Relaxed structures: GaN/Al0.875Ga0.125N on Al0.625Ga0.375N(0001)

Each layer is strained to the substrate's lattice, and an alloy is one quasirandom cell.

A superlattice of the two layers (Al22Ga26N48), relaxed in r2SCAN:
96
Lattice="6.264 0 0 -3.132 5.4248 0 0 0 30.6174" pbc="T T T"
N 1.566 0.903 0.637
N 4.698 0.904 0.631
N -0.001 3.617 0.636
N 3.133 3.617 0.636
Ga -0.001 1.808 1.303
Ga 3.133 1.808 1.303
Ga -1.566 4.52 1.306
Ga 1.566 4.521 1.303
N 0 1.808 3.26
N 3.132 1.808 3.26
N -1.566 4.52 3.262
N 1.566 4.52 3.26
Ga 1.566 0.904 3.916
Ga 4.698 0.903 3.917
Ga 0 3.616 3.917
Ga 3.132 3.616 3.917
N 1.566 0.903 5.873
N 4.698 0.903 5.874
N 0 3.615 5.874
N 3.132 3.615 5.873
Ga 0 1.807 6.529
Ga 3.132 1.807 6.529
Ga -1.566 4.52 6.529
Ga 1.566 4.52 6.529
N 0 1.807 8.485
N 3.132 1.807 8.485
N -1.566 4.52 8.485
N 1.566 4.52 8.485
Ga 1.566 0.903 9.14
Ga 4.698 0.903 9.14
Ga 0 3.615 9.14
Ga 3.132 3.615 9.14
N 1.566 0.903 11.096
N 4.698 0.903 11.096
N 0 3.616 11.095
N 3.132 3.616 11.095
Ga 3.132 1.808 11.75
Ga 1.566 4.52 11.75
Ga 0 1.808 11.75
Ga -1.566 4.52 11.75
N -0.001 1.808 13.705
N 3.132 1.808 13.705
N -1.566 4.52 13.705
N 1.566 4.52 13.705
Ga 1.566 0.904 14.362
Ga 4.698 0.903 14.362
Ga 0 3.616 14.363
Ga 3.132 3.616 14.363
N 1.566 0.904 16.321
N 4.698 0.904 16.327
N 0.001 3.617 16.325
N 3.131 3.617 16.325
Al 0.001 1.807 16.902
Al 3.131 1.807 16.902
Al -1.566 4.522 16.9
Al 1.566 4.521 16.906
N 0.002 1.807 18.79
N 3.13 1.807 18.79
N -1.566 4.523 18.786
N 1.566 4.521 18.798
Al 1.566 0.903 19.384
Al 4.698 0.908 19.38
Al -0.004 3.616 19.377
Al 3.136 3.616 19.377
N 1.566 0.902 21.28
N 4.698 0.945 21.27
N -0.037 3.598 21.262
N 3.169 3.598 21.262
Al 0.004 1.811 21.872
Al 3.129 1.811 21.872
Al -1.566 4.522 21.88
Ga 1.566 4.518 21.882
N 0.036 1.831 23.764
N 3.097 1.831 23.764
N -1.566 4.522 23.784
N 1.566 4.483 23.826
Al 1.566 0.905 24.38
Ga 4.698 0.915 24.398
Al -0.007 3.615 24.392
Al 3.139 3.615 24.392
N 1.566 0.905 26.279
N 4.698 0.908 26.346
N -0.003 3.615 26.287
N 3.135 3.615 26.287
Al 0.007 1.812 26.891
Al 3.125 1.812 26.891
Al -1.566 4.522 26.88
Al 1.566 4.514 26.885
N 0.004 1.81 28.779
N 3.128 1.81 28.779
N -1.566 4.522 28.772
N 1.566 4.517 28.775
Al 1.566 0.904 29.368
Al 4.698 0.904 29.358
Al 0 3.617 29.365
Al 3.132 3.617 29.365

A superlattice of the two layers (Al21Ga27N48), relaxed in r2SCAN:
96
Lattice="6.264 0 0 -3.132 5.4248 0 0 0 30.6174" pbc="T T T"
N 0 1.807 0.627
N 3.132 1.807 0.627
N -1.566 4.52 0.628
N 1.566 4.52 0.689
Ga 1.566 0.903 1.299
Ga 4.698 0.913 1.311
Ga -0.008 3.611 1.311
Ga 3.14 3.611 1.311
N 1.566 0.903 3.257
N 4.698 0.906 3.265
N -0.003 3.613 3.265
N 3.135 3.613 3.265
Ga 0.001 1.806 3.921
Ga 3.131 1.806 3.921
Ga -1.566 4.521 3.92
Ga 1.566 4.519 3.914
N 0.001 1.806 5.875
N 3.131 1.806 5.875
N -1.566 4.52 5.875
N 1.566 4.519 5.87
Ga 1.566 0.903 6.532
Ga 4.698 0.902 6.529
Ga 0 3.615 6.529
Ga 3.131 3.615 6.529
N 1.566 0.903 8.485
N 4.698 0.903 8.483
N 0 3.615 8.483
N 3.132 3.615 8.483
Ga 0 1.807 9.139
Ga 3.132 1.807 9.139
Ga -1.566 4.519 9.139
Ga 1.566 4.519 9.139
N -0.001 1.808 11.092
N 3.133 1.808 11.092
N -1.566 4.519 11.093
N 1.566 4.52 11.093
Ga 1.566 0.904 11.745
Ga 4.698 0.903 11.747
Ga 0 3.616 11.747
Ga 3.132 3.616 11.747
N 1.566 0.904 13.697
N 4.698 0.904 13.701
N 0.001 3.616 13.701
N 3.131 3.616 13.701
Ga 0.001 1.807 14.356
Ga 3.131 1.807 14.356
Ga -1.566 4.522 14.355
Ga 1.566 4.521 14.36
N 0.002 1.808 16.316
N 3.131 1.808 16.316
N -1.566 4.524 16.312
N 1.566 4.522 16.324
Al 1.566 0.903 16.898
Al 4.698 0.908 16.894
Al -0.004 3.616 16.89
Al 3.136 3.616 16.89
N 1.566 0.903 18.792
N 4.698 0.945 18.782
N -0.037 3.599 18.773
N 3.17 3.599 18.773
Al 0.004 1.811 19.382
Al 3.128 1.811 19.382
Al -1.566 4.523 19.391
Ga 1.566 4.518 19.391
N 0.035 1.832 21.271
N 3.097 1.832 21.271
N -1.566 4.522 21.291
N 1.566 4.484 21.333
Al 1.566 0.906 21.883
Ga 4.698 0.915 21.904
Al -0.007 3.615 21.898
Al 3.139 3.615 21.898
N 1.566 0.905 23.778
N 4.698 0.908 23.849
N -0.002 3.615 23.789
N 3.134 3.615 23.789
Al 0.008 1.811 24.39
Al 3.124 1.811 24.39
Al -1.566 4.523 24.378
Al 1.566 4.514 24.388
N 0.006 1.809 26.275
N 3.126 1.809 26.275
N -1.566 4.524 26.267
N 1.566 4.517 26.279
Al 1.566 0.903 26.871
Al 4.698 0.907 26.855
Al -0.003 3.616 26.861
Al 3.135 3.616 26.861
N 4.698 0.944 28.742
N -0.035 3.597 28.746
N 3.167 3.597 28.746
N 1.566 0.903 28.765
Al 0 1.807 29.351
Al 3.132 1.807 29.351
Al -1.566 4.521 29.354
Ga 1.566 4.521 29.365
